Relaxed structures from a DFT study of an O vacancy near the interface of Hf0.5Zr0.5O2/SiO2 on Si(001)

They can include metastable forms and reference structures, such as a clean host or a free molecule. Learned potentials proposed many of the starting structures, and made any amorphous part.

A reaction's end (H6Hf17O129Si122Zr16), relaxed in HSE06:
290
Lattice="10.8885 0 0 0 10.8885 0 1.0861 -0.355 38.0228" pbc="T T T"
O 2.853 2.732 0.17
O 8.318 8.123 0.224
Si 4.033 3.853 0.3
Si 9.466 9.271 0.273
Si 1.597 1.731 0.433
Si 2.01 7.062 0.386
Si 4.104 9.403 0.443
Si 7.206 6.978 0.509
Si 7.511 1.805 0.589
Si 9.177 3.583 0.632
Si 2.828 0.064 1.641
Si 0.244 8.155 1.556
Si 8.487 0.024 1.726
Si 5.673 2.788 1.672
Si 3.03 5.471 1.727
Si 8.308 5.395 1.818
Si 5.635 8.202 1.755
Si 0.103 2.769 1.865
Si 4.27 1.393 2.998
Si 9.784 6.808 3.013
Si 1.525 9.542 3.015
Si 1.559 4.171 3.079
Si 4.341 6.814 3.139
Si 7.033 9.584 3.058
Si 9.781 1.305 3.205
Si 6.922 4.116 3.174
Si 5.629 0.04 4.396
Si 8.347 2.72 4.449
Si 2.925 2.757 4.39
Si 2.911 8.202 4.396
Si 8.402 8.181 4.382
Si 0.253 -0.038 4.508
Si 0.214 5.503 4.452
Si 5.642 5.482 4.548
Si 1.601 1.391 5.8
Si 6.977 1.381 5.794
Si 4.245 4.101 5.817
Si 9.729 4.109 5.785
Si 1.564 6.864 5.794
Si 7.053 6.854 5.816
Si 9.729 9.516 5.809
Si 4.28 9.559 5.774
Si 8.357 0.019 7.126
Si 0.208 2.748 7.143
Si 5.631 2.75 7.149
Si 2.906 5.495 7.148
Si 5.656 8.211 7.149
Si 2.946 0.038 7.169
Si 8.389 5.469 7.173
Si 11.089 8.18 7.174
Si 4.306 1.402 8.534
Si 9.708 1.387 8.49
Si 1.554 4.139 8.502
Si 6.991 4.106 8.508
Si 4.287 6.835 8.507
Si 9.737 6.831 8.547
Si 1.562 9.554 8.51
Si 7.02 9.57 8.514
Si 11.049 0.006 9.842
Si 2.946 2.809 9.847
Si 5.687 0.051 9.878
Si 8.337 2.734 9.866
Si 5.641 5.47 9.872
Si 11.092 5.468 9.894
Si 2.943 8.211 9.87
Si 8.36 8.203 9.887
Si 1.55 1.412 11.088
Si 9.675 4.116 11.207
Si 6.98 6.843 11.232
Si 1.574 6.85 11.227
Si 4.344 9.572 11.212
Si 7.013 1.387 11.302
Si 4.309 4.13 11.283
Si 9.693 9.568 11.277
Si 2.962 0.129 12.418
Si 11.045 2.687 12.447
Si 2.957 5.545 12.608
Si 8.335 5.497 12.587
Si 5.671 8.212 12.636
Si 11.095 8.204 12.585
Si 8.314 -0.009 12.71
Si 5.665 2.757 12.677
Si 1.512 4.083 13.717
Si 1.658 9.64 13.742
Si 9.765 1.359 13.945
Si 4.259 1.357 13.966
Si 7.01 4.153 14.036
Si 4.248 6.947 14.047
Si 9.715 6.861 13.951
Si 6.981 9.51 14.164
Si 2.59 2.57 15.095
Si 10.924 5.228 15.082
Si 0.547 0.216 15.159
Si 8.721 3.011 15.216
Si 3.256 8.788 15.215
Si 5.068 10.422 15.248
Si 5.848 5.798 15.314
Si 8.221 7.891 15.487
O 1.545 1.426 15.604
O 9.834 4.131 15.68
O 7.047 6.8 15.782
H 0.814 5.838 16.182
O 2.946 3.402 16.444
O 8.191 2.271 16.572
O 11.198 10.281 16.557
H 5.352 -0.054 16.652
O 5.102 5.411 16.709
O 2.446 8.633 16.666
O 8.883 8.171 16.968
Si 1.28 9.393 17.525
O 6.462 3.597 17.947
Si 2.538 3.464 18.006
Si 7.868 2.805 18.062
Si 5.294 4.696 18.133
O 10.008 6.035 18.061
O 1.041 4.102 18.206
Si 9.736 7.627 18.254
O 11.187 8.35 18.271
O 2.613 1.98 18.612
O 9.207 3.596 18.567
O 3.809 4.264 18.648
O 2.043 10.297 18.63
Si 10.469 4.635 18.739
O 7.502 1.596 19.038
O 5.909 5.655 19.282
Si 2.062 0.77 19.507
O 8.94 7.905 19.658
O 11.415 1.164 19.862
O 6.538 10.177 19.926
Si 7.516 0.552 20.252
O 10.639 4.901 20.322
O 9.089 0.137 20.398
Si 6.324 5.319 20.809
O 2.924 0.594 20.855
Si 10.337 0.933 21.01
O 7.77 4.68 21.122
Si 8.97 7.892 21.318
Hf 5.9 8.932 21.299
O 5.258 4.257 21.445
O 6.271 6.793 21.489
O 7.122 1.183 21.678
O 3.199 5.792 21.747
O 9.957 2.346 21.778
Zr 9.621 4.343 21.861
O 10.176 8.77 21.881
O 4.128 8.292 22.007
O 7.675 8.765 22.104
O 2.9 3.142 22.21
Si 3.881 4.404 22.241
O 1.573 7.78 22.169
O 10.969 0.234 22.326
Si 3.01 7.226 22.452
H 10.324 6.632 22.627
H 11.094 6.614 22.638
O 5.231 10.426 22.611
Hf 3.216 1.003 22.761
O 11.212 4.469 23.212
Zr 11.522 9.248 23.208
Zr 7.532 6.741 23.33
O 2.554 10.001 23.357
Hf 6.59 0.878 23.565
O 4.914 1.977 23.648
O 1.621 1.763 23.718
O 8.849 5.005 23.816
Hf 10.472 1.58 23.929
O 3.846 4.619 23.895
O 6.465 5.061 23.859
O 8.442 2.11 23.991
O 3.311 7.22 24.115
O 5.834 7.643 24.142
Hf 1.89 3.757 24.229
Zr 4.413 9.236 24.191
O 10.617 -0.2 24.793
Zr 10.447 5.992 24.769
O 8.735 7.459 24.796
O 11.47 7.826 24.762
O 6.293 10.173 24.887
Hf 5.038 5.939 25.042
Zr 7.508 3.667 25.051
O 3.773 0.3 25.157
O 11.044 2.985 25.354
O 1.409 5.461 25.429
O 6.633 1.7 25.558
Zr 4.575 2.192 25.785
O 2.735 2.965 25.963
O 5.602 4.025 25.971
Hf 2.153 7.306 26.075
O 3.704 8.754 26.101
O 6.717 6.267 26.376
O 3.76 6.023 26.576
O 9.774 5.968 26.621
O 8.647 9.741 26.575
Zr 6.859 -0.247 26.785
Hf 8.322 7.572 26.809
Hf 10.555 10.433 26.845
O 1.489 0.747 26.942
O 1.29 9.111 26.949
O 8.002 3.752 26.953
Zr 3.054 10.455 26.995
O 9.965 1.442 27.177
Hf 0.948 2.679 27.244
O 4.755 0.878 27.41
O 6.533 8.816 27.613
Zr 6.513 4.923 27.948
O 1.888 6.839 28.109
O 9.988 7.889 28.072
O 7.292 1.132 28.227
O 10.405 3.916 28.264
O 2.266 3.748 28.403
Hf 8.881 2.511 28.456
O 4.93 3.649 28.5
Zr 3.37 5.457 28.567
O 8.042 6.165 28.597
Hf 9.972 5.857 28.811
O 5.22 6.4 28.911
O 10.624 10.303 28.937
O 2.796 9.677 28.967
Zr 0.834 8.5 29.055
Zr 5.625 1.869 29.265
O 0.932 1.848 29.446
O 7.302 3.458 29.479
Hf 5.794 8.334 29.454
O 5.425 10.462 29.721
O 3.751 1.49 29.962
O 11.066 6.93 30.195
O 9.264 1.863 30.339
Hf 2.372 2.946 30.294
O 2.92 5.078 30.455
O 7.394 8.21 30.457
Hf 3.632 10.353 30.604
Zr 10.89 0.471 30.659
O 9.561 4.649 30.825
O 4.448 8.471 30.98
O 0.907 9.348 30.971
O 5.855 2.5 31.332
Zr 7.93 3.241 31.485
O 1.982 0.844 31.686
O 1.069 3.679 31.736
Si 10.594 4.493 32.044
Si 7.731 8.411 32.021
O 3.514 3.364 32.157
O 7.098 4.935 32.179
Hf 11.177 7.856 32.229
O 2.42 7.203 32.339
O 9.19 7.854 32.281
O 9.895 0.11 32.375
O 7.487 9.956 32.403
Si 4.844 2.59 32.607
Zr 2.529 5.175 32.559
O 7.825 1.709 32.717
O 11.248 5.808 32.699
O 3.237 9.834 32.777
O 6.534 7.597 32.851
Si 8.424 0.249 33.02
O 4.28 1.109 32.984
Hf 4.085 7.948 33.036
Si 2.769 0.468 33.079
O 4.764 5.956 33.053
O 9.797 3.594 33.169
Si 6.409 5.95 33.195
O 5.441 3.308 33.943
O 11.201 8.711 34.02
O 1.947 0.776 34.399
O 2.456 5.234 34.513
O 8.267 0.074 34.642
O 7.215 5.846 34.607
Si 10.008 3.437 34.825
O 3.44 7.642 34.899
O 11.53 2.877 35.175
O 8.815 2.505 35.343
O 9.285 7.459 35.346
O 3.5 2.529 35.43
O 9.652 4.906 35.387
Si 1.973 1.941 35.538
Si 5.123 2.793 35.472
Si 2.471 6.488 35.535
Si 10.772 8.145 35.458
O 6.219 1.579 35.616
Si 8.509 6.059 35.577
Si 7.829 1.251 35.656
O 11.854 7.006 35.83
O 5.442 3.797 36.718
O 10.812 9.227 36.699
O 1.885 1.256 37.002
O 2.899 5.924 36.997
O 7.885 6.004 37.074
O 8.168 0.808 37.161
H 10.736 3.644 37.321
H 5.835 9.623 37.256
O 4.103 7.922 37.993

A reaction's end (H6Hf17O129Si122Zr16), relaxed in HSE06:
290
Lattice="10.8885 0 0 0 10.8885 0 1.0861 -0.355 38.0228" pbc="T T T"
O 2.872 2.727 0.177
O 8.339 8.115 0.233
Si 4.045 3.855 0.304
Si 9.477 9.273 0.276
Si 1.612 1.729 0.441
Si 2.024 7.061 0.39
Si 4.125 9.395 0.431
Si 7.219 6.977 0.518
Si 7.524 1.805 0.593
Si 9.196 3.578 0.629
Si 2.851 0.057 1.628
Si 0.264 8.159 1.551
Si 8.506 0.025 1.724
Si 5.692 2.793 1.67
Si 3.048 5.471 1.729
Si 8.33 5.391 1.812
Si 5.654 8.205 1.755
Si 0.122 2.77 1.868
Si 4.295 1.386 2.983
Si 9.811 6.803 2.998
Si 1.553 9.539 3.006
Si 1.583 4.168 3.075
Si 4.366 6.81 3.134
Si 7.058 9.581 3.051
Si 9.807 1.299 3.201
Si 6.948 4.113 3.169
Si 5.656 0.038 4.382
Si 8.374 2.715 4.439
Si 2.954 2.75 4.374
Si 0.239 5.502 4.439
Si 2.939 8.199 4.386
Si 8.432 8.175 4.363
Si 0.285 -0.043 4.496
Si 5.671 5.479 4.54
Si 1.636 1.385 5.783
Si 7.008 1.372 5.777
Si 4.277 4.091 5.798
Si 9.761 4.102 5.767
Si 7.089 6.85 5.799
Si 1.594 6.857 5.776
Si 9.762 9.504 5.788
Si 4.314 9.555 5.756
Si 2.986 0.034 7.149
Si 8.392 0.005 7.099
Si 0.245 2.743 7.119
Si 5.666 2.741 7.129
Si 2.937 5.485 7.123
Si 5.695 8.207 7.124
Si 8.425 5.463 7.152
Si 0.236 8.172 7.154
Si 4.346 1.394 8.516
Si 9.749 1.37 8.45
Si 1.593 4.128 8.479
Si 7.03 4.096 8.479
Si 4.326 6.825 8.468
Si 9.779 6.819 8.525
Si 1.605 9.545 8.48
Si 7.06 9.561 8.492
Si 11.097 0.001 9.803
Si 8.384 2.716 9.818
Si 2.989 2.805 9.824
Si 5.674 5.461 9.832
Si 2.99 8.199 9.83
Si 5.729 0.041 9.856
Si 11.135 5.457 9.871
Si 8.404 8.191 9.858
Si 1.597 1.4 11.057
Si 9.721 4.081 11.163
Si 1.636 6.837 11.189
Si 7.016 6.824 11.185
Si 4.386 9.551 11.179
Si 9.753 9.557 11.23
Si 7.064 1.385 11.261
Si 4.35 4.131 11.256
Si 3.006 0.11 12.381
Si 11.105 2.68 12.422
Si 8.357 5.445 12.516
Si 11.163 8.194 12.531
Si 8.384 -0.008 12.647
Si 5.715 2.759 12.632
Si 3.009 5.546 12.597
Si 5.716 8.189 12.597
Si 1.571 4.074 13.704
Si 1.713 9.625 13.722
Si 9.767 6.8 13.814
Si 4.321 1.349 13.903
Si 9.824 1.346 13.908
Si 7.043 4.141 14.019
Si 4.309 6.939 14.048
Si 7.056 9.506 14.071
Si 10.94 5.204 15.033
Si 0.609 0.214 15.13
Si 2.672 2.555 15.059
Si 8.75 2.976 15.174
Si 3.37 8.837 15.173
Si 5.18 10.44 15.173
Si 5.91 5.799 15.33
Si 8.305 7.86 15.307
O 1.612 1.424 15.563
O 9.852 4.109 15.649
O 7.124 6.816 15.72
H 0.782 5.87 16.133
O 3.076 3.348 16.421
O 8.205 2.19 16.503
O 11.281 10.3 16.543
H 5.462 -0.041 16.579
O 9.11 8.128 16.707
O 2.656 8.807 16.675
O 5.233 5.467 16.778
Si 1.397 9.437 17.496
O 6.434 3.471 17.873
Si 7.861 2.71 17.995
Si 2.583 3.45 17.959
O 1.064 4.072 18.037
Si 9.898 7.622 18.027
O 10.034 6.004 18.096
O 11.399 8.218 18.071
Si 5.357 4.637 18.151
O 9.174 3.565 18.459
O 2.612 1.991 18.625
O 3.838 4.273 18.626
Si 10.489 4.536 18.641
O 1.969 10.336 18.712
O 7.522 1.512 19.002
O 9.08 8.22 19.309
O 6.063 5.463 19.366
Si 2.029 0.826 19.565
O 11.402 1.293 19.951
O 6.672 10.097 20.063
O 10.719 4.597 20.229
Si 7.497 0.593 20.328
O 9.079 0.312 20.613
O 2.895 0.649 20.908
Si 6.305 5.242 20.947
H 9.801 6.617 20.886
Si 9.319 8.005 20.903
Si 10.37 1.084 21.154
Hf 5.997 8.737 21.32
O 5.281 4.111 21.52
O 7.838 4.989 21.472
O 6.001 6.651 21.644
O 6.967 1.306 21.669
O 3.277 5.782 21.741
O 10.3 8.954 21.679
O 7.92 8.131 21.779
Zr 9.829 4.533 21.932
O 4.101 8.335 21.95
O 10.018 2.475 21.998
O 2.82 3.186 22.245
O 1.548 7.708 22.188
Si 3.882 4.38 22.283
O 11.044 0.323 22.416
Si 3.022 7.219 22.428
O 5.669 10.113 22.678
Hf 3.044 1.08 22.837
H 9.575 6.501 22.862
O 11.328 4.847 23.202
Zr 0.674 9.227 23.173
Zr 7.587 6.522 23.314
O 2.585 9.992 23.326
Hf 6.571 0.86 23.584
O 4.833 1.856 23.613
O 1.549 1.878 23.821
O 3.844 4.598 23.937
O 6.455 4.976 23.949
Hf 10.411 1.561 24.065
O 8.382 1.894 24.081
O 8.865 4.723 24.063
O 3.333 7.219 24.096
O 5.889 7.585 24.133
Zr 4.453 9.178 24.181
Hf 1.848 3.866 24.306
O 11.431 7.847 24.726
Zr 10.353 6.038 24.796
O 10.625 10.636 24.829
O 8.603 7.367 24.863
O 6.136 10.195 25.028
Zr 7.481 3.582 25.144
Hf 5.043 5.935 25.097
O 3.616 0.36 25.177
O 10.978 3.093 25.36
O 1.34 5.503 25.533
O 6.529 1.698 25.588
Zr 4.502 2.176 25.804
O 2.684 3.03 26.004
O 5.551 4.017 26.056
Hf 2.113 7.327 26.083
O 3.671 8.773 26.079
O 6.639 6.272 26.464
O 3.715 6.051 26.589
O 8.586 9.738 26.59
O 9.738 6.016 26.7
Hf 8.254 7.562 26.873
Hf 10.492 10.432 26.877
Zr 6.795 10.626 26.867
O 1.42 0.78 26.971
O 7.954 3.744 27.036
O 1.236 9.122 26.956
Zr 2.983 10.468 26.986
O 9.892 1.464 27.136
Hf 0.898 2.717 27.262
O 4.679 0.891 27.433
O 6.494 8.8 27.672
Zr 6.459 4.911 28.013
O 1.861 6.884 28.13
O 9.926 7.931 28.139
O 7.242 1.141 28.273
O 10.355 3.919 28.3
O 2.211 3.773 28.426
Hf 8.85 2.498 28.501
O 4.874 3.661 28.592
Zr 3.315 5.486 28.586
O 7.989 6.169 28.657
Hf 9.922 5.867 28.846
O 5.162 6.402 28.958
O 2.74 9.692 28.977
O 10.585 10.337 28.965
Zr 11.676 8.512 29.078
Zr 5.576 1.877 29.311
O 0.888 1.871 29.471
O 7.272 3.45 29.527
Hf 5.748 8.325 29.504
O 5.372 10.455 29.735
O 3.706 1.49 30.001
O 11.04 6.932 30.221
Hf 2.338 2.964 30.308
O 9.23 1.86 30.384
O 2.863 5.099 30.475
O 7.356 8.213 30.496
Hf 3.573 10.35 30.616
Zr 10.863 0.484 30.693
O 9.528 4.647 30.858
O 4.395 8.473 31.011
O 11.767 9.355 30.993
O 5.829 2.484 31.367
Zr 7.901 3.242 31.525
O 1.944 0.846 31.715
O 1.042 3.676 31.765
Si 10.567 4.491 32.071
Si 7.701 8.416 32.056
O 3.494 3.38 32.166
O 7.062 4.941 32.202
Hf 11.148 7.855 32.245
O 9.161 7.859 32.312
O 9.869 0.11 32.407
O 2.387 7.209 32.371
O 7.456 9.963 32.432
Si 4.81 2.594 32.631
Zr 2.499 5.181 32.578
O 11.219 5.808 32.724
O 7.8 1.712 32.761
O 3.204 9.84 32.803
O 6.501 7.605 32.886
Si 8.398 0.251 33.05
O 4.239 1.122 33.023
Si 2.735 0.471 33.104
O 4.733 5.963 33.08
Hf 4.051 7.956 33.066
O 9.772 3.59 33.196
Si 6.377 5.955 33.221
O 5.418 3.314 33.961
O 11.189 8.708 34.036
O 1.917 0.779 34.427
O 2.427 5.231 34.534
O 7.194 5.847 34.628
O 8.247 0.069 34.671
Si 9.989 3.438 34.85
O 3.41 7.645 34.928
O 11.511 2.881 35.2
O 8.798 2.505 35.375
O 9.634 4.907 35.407
O 9.266 7.463 35.361
O 3.481 2.537 35.45
Si 5.106 2.797 35.488
Si 10.756 8.145 35.471
O 6.2 1.581 35.637
Si 1.956 1.947 35.558
Si 8.491 6.062 35.59
Si 2.445 6.484 35.554
Si 7.809 1.251 35.678
O 11.829 7.001 35.858
O 5.438 3.809 36.723
O 10.806 9.236 36.704
O 1.881 1.258 37.022
O 2.886 5.916 37.012
O 7.874 6.009 37.09
O 8.153 0.8 37.18
H 5.857 9.61 37.242
H 10.762 3.644 37.322
O 4.127 7.908 37.987

A reaction's end (H4Hf17O129Si122Zr16), relaxed in HSE06:
288
Lattice="10.8885 0 0 0 10.8885 0 1.0861 -0.355 38.0228" pbc="T T T"
O 2.861 2.72 0.163
O 8.327 8.111 0.222
Si 4.037 3.845 0.296
Si 9.47 9.264 0.272
Si 1.601 1.723 0.426
Si 2.014 7.054 0.381
Si 4.112 9.392 0.441
Si 7.21 6.97 0.507
Si 7.513 1.797 0.586
Si 9.181 3.571 0.63
Si 2.833 0.052 1.634
Si 0.25 8.146 1.553
Si 8.489 0.014 1.722
Si 5.677 2.779 1.669
Si 3.033 5.46 1.723
Si 8.312 5.384 1.813
Si 5.641 8.191 1.756
Si 0.109 2.757 1.861
Si 4.276 1.379 2.993
Si 9.792 6.794 3.008
Si 1.534 9.529 3.011
Si 1.566 4.156 3.076
Si 4.347 6.798 3.136
Si 7.041 9.57 3.058
Si 9.789 1.29 3.201
Si 6.929 4.103 3.171
Si 5.636 0.025 4.393
Si 2.933 2.741 4.387
Si 8.355 2.704 4.446
Si 0.221 5.487 4.447
Si 2.919 8.187 4.394
Si 8.411 8.166 4.379
Si 5.648 5.466 4.546
Si 0.261 10.835 4.504
Si 1.611 1.373 5.797
Si 6.987 1.363 5.79
Si 4.254 4.082 5.814
Si 9.739 4.09 5.781
Si 1.574 6.844 5.79
Si 7.063 6.837 5.813
Si 4.291 9.541 5.771
Si 9.739 9.498 5.807
Si 8.367 -0.002 7.123
Si 0.218 2.729 7.14
Si 5.642 2.73 7.146
Si 2.915 5.474 7.145
Si 5.667 8.192 7.146
Si 2.957 0.018 7.166
Si 8.399 5.449 7.17
Si 0.211 8.158 7.171
Si 4.319 1.38 8.532
Si 9.721 1.363 8.486
Si 1.566 4.116 8.5
Si 7.004 4.083 8.505
Si 4.299 6.812 8.502
Si 9.749 6.808 8.545
Si 1.575 9.53 8.506
Si 7.032 9.548 8.514
Si 11.061 -0.021 9.835
Si 2.96 2.787 9.844
Si 5.699 0.027 9.877
Si 8.351 2.71 9.862
Si 5.655 5.448 9.869
Si 11.103 5.445 9.894
Si 2.956 8.185 9.867
Si 8.372 8.178 9.886
Si 1.566 1.381 11.079
Si 9.687 4.09 11.205
Si 1.589 6.825 11.226
Si 6.993 6.817 11.233
Si 4.359 9.54 11.21
Si 7.03 1.361 11.297
Si 4.324 4.108 11.28
Si 9.71 9.539 11.275
Si 2.973 0.093 12.412
Si 11.063 2.655 12.435
Si 2.973 5.521 12.61
Si 8.346 5.468 12.589
Si 5.686 8.184 12.642
Si 11.113 8.177 12.588
Si 8.332 -0.038 12.705
Si 5.682 2.733 12.668
Si 1.532 4.045 13.704
Si 1.674 9.611 13.752
Si 4.281 1.319 13.944
Si 9.788 1.326 13.934
Si 7.021 4.125 14.04
Si 9.735 6.826 13.951
Si 4.26 6.924 14.059
Si 7.008 9.481 14.167
Si 2.62 2.529 15.072
Si 10.945 5.185 15.071
Si 0.564 0.189 15.167
Si 8.738 2.971 15.2
Si 3.281 8.779 15.229
Si 5.097 10.402 15.241
Si 5.86 5.772 15.323
Si 8.247 7.856 15.494
O 1.567 1.4 15.602
O 9.855 4.086 15.672
O 7.066 6.772 15.775
H 0.855 5.796 16.155
O 3.021 3.354 16.413
O 8.207 2.204 16.542
H 5.375 -0.059 16.642
O 11.211 10.261 16.571
O 5.124 5.412 16.731
O 2.494 8.666 16.696
O 8.9 8.114 16.986
Si 1.289 9.376 17.546
O 6.483 3.557 17.894
Si 7.873 2.739 18.03
Si 2.583 3.402 17.967
O 10.049 5.945 17.973
O 1.069 4.008 18.129
Si 5.321 4.65 18.131
Si 9.786 7.528 18.232
O 11.224 8.273 18.239
O 9.221 3.519 18.534
O 2.669 1.916 18.568
O 3.833 4.215 18.636
Si 10.499 4.545 18.661
O 1.974 10.277 18.704
O 7.467 1.541 19.006
O 5.952 5.566 19.308
Si 2.076 0.779 19.531
O 9.038 7.724 19.677
O 0.579 1.288 19.915
O 6.667 10.105 19.996
O 10.693 4.84 20.233
Si 7.549 0.559 20.274
O 9.144 0.264 20.435
Si 6.346 5.237 20.841
O 2.945 0.621 20.877
Si 10.389 1.047 21.063
O 7.819 4.67 21.18
Si 9.175 7.75 21.331
Hf 6.003 8.83 21.328
O 5.28 4.169 21.468
O 6.266 6.696 21.534
O 7.114 1.22 21.674
O 3.282 5.8 21.718
O 10.265 8.808 21.787
O 10.044 2.445 21.895
Zr 9.722 4.499 21.851
O 4.156 8.288 21.981
O 7.816 8.523 22.081
O 2.845 3.19 22.205
Si 3.896 4.397 22.24
O 1.574 7.73 22.188
O 10.998 0.27 22.348
Si 3.033 7.22 22.432
O 5.422 10.3 22.616
Hf 3.137 1.06 22.792
O 11.289 4.866 23.162
Zr 0.675 9.235 23.171
Zr 7.565 6.663 23.342
O 2.588 10.008 23.315
Hf 6.583 0.884 23.558
O 4.882 1.951 23.595
O 1.573 1.848 23.731
O 3.845 4.618 23.896
O 6.464 5.026 23.876
O 8.866 4.956 23.89
Hf 10.434 1.564 23.966
O 8.418 2.033 24.028
O 3.339 7.224 24.104
O 5.872 7.628 24.122
Hf 1.84 3.858 24.199
Zr 4.438 9.227 24.159
O 11.471 7.846 24.734
O 10.634 -0.224 24.793
Zr 10.43 6.05 24.795
O 8.726 7.456 24.808
O 6.241 10.196 24.937
Hf 5.04 5.945 25.043
O 3.708 0.356 25.125
Zr 7.508 3.647 25.067
O 10.989 3.104 25.278
O 6.577 1.729 25.547
O 1.39 5.497 25.503
Zr 4.533 2.221 25.753
O 2.696 3.033 25.92
O 5.587 4.044 25.993
Hf 2.158 7.339 26.07
O 3.701 8.799 26.078
O 6.709 6.286 26.378
O 3.765 6.064 26.573
O 8.629 9.771 26.575
O 9.771 6.007 26.658
Zr 6.832 -0.236 26.806
Hf 8.304 7.596 26.826
Hf 10.537 10.467 26.84
O 1.466 0.808 26.921
O 1.272 9.147 26.934
O 7.992 3.77 26.963
Zr 3.026 10.496 26.968
O 9.945 1.496 27.109
Hf 0.927 2.747 27.192
O 4.713 0.925 27.39
O 6.533 8.82 27.62
Zr 6.5 4.943 27.951
O 1.902 6.897 28.11
O 9.965 7.928 28.093
O 7.276 1.165 28.221
O 10.392 3.942 28.258
O 2.25 3.775 28.378
Hf 8.879 2.525 28.453
O 4.911 3.688 28.525
Zr 3.357 5.488 28.56
O 8.021 6.194 28.607
Hf 9.951 5.881 28.822
O 5.207 6.421 28.913
O 10.611 10.346 28.927
Zr 11.707 8.53 29.049
O 2.768 9.725 28.952
Zr 5.607 1.905 29.257
O 0.909 1.883 29.438
O 7.3 3.48 29.473
Hf 5.784 8.348 29.457
O 5.408 10.477 29.688
O 3.741 1.515 29.957
O 11.065 6.95 30.19
O 9.249 1.881 30.337
Hf 2.355 2.972 30.272
O 2.893 5.103 30.441
O 7.385 8.229 30.46
Hf 3.619 10.376 30.587
Zr 10.884 0.499 30.655
O 9.554 4.666 30.825
O 4.433 8.495 30.972
O 0.89 9.371 30.963
O 5.85 2.515 31.325
Zr 7.921 3.257 31.483
O 1.972 0.862 31.675
O 1.063 3.694 31.732
Si 10.589 4.507 32.043
Si 7.724 8.43 32.023
O 3.511 3.388 32.137
O 7.089 4.954 32.174
Hf 11.17 7.874 32.223
O 2.412 7.222 32.334
O 9.184 7.872 32.279
O 9.889 0.134 32.371
O 7.48 9.977 32.398
Zr 2.522 5.192 32.55
Si 4.834 2.609 32.597
O 7.817 1.728 32.717
O 11.241 5.824 32.694
O 3.226 9.852 32.767
O 6.527 7.617 32.852
Si 8.418 0.269 33.016
O 4.268 1.13 32.972
O 4.756 5.976 33.044
Hf 4.073 7.968 33.032
Si 2.759 0.486 33.068
O 9.793 3.606 33.167
Si 6.401 5.968 33.191
O 5.431 3.322 33.936
O 11.196 8.721 34.018
O 1.938 0.791 34.389
O 2.452 5.243 34.504
O 8.266 0.086 34.636
O 7.209 5.859 34.602
Si 10.005 3.448 34.824
O 3.432 7.653 34.895
O 11.526 2.888 35.175
O 8.813 2.515 35.344
O 9.279 7.468 35.343
O 3.496 2.538 35.425
O 9.648 4.916 35.383
Si 1.969 1.95 35.533
Si 5.119 2.801 35.465
Si 2.466 6.495 35.529
Si 10.768 8.151 35.455
O 6.216 1.588 35.605
Si 8.503 6.068 35.573
Si 7.826 1.26 35.653
O 11.848 7.009 35.824
O 5.441 3.8 36.714
O 10.812 9.228 36.7
O 1.886 1.257 36.995
O 2.896 5.924 36.988
O 7.881 6.006 37.07
O 8.163 0.81 37.155
H 10.74 3.634 37.318
H 5.846 9.611 37.255
O 4.112 7.909 37.99
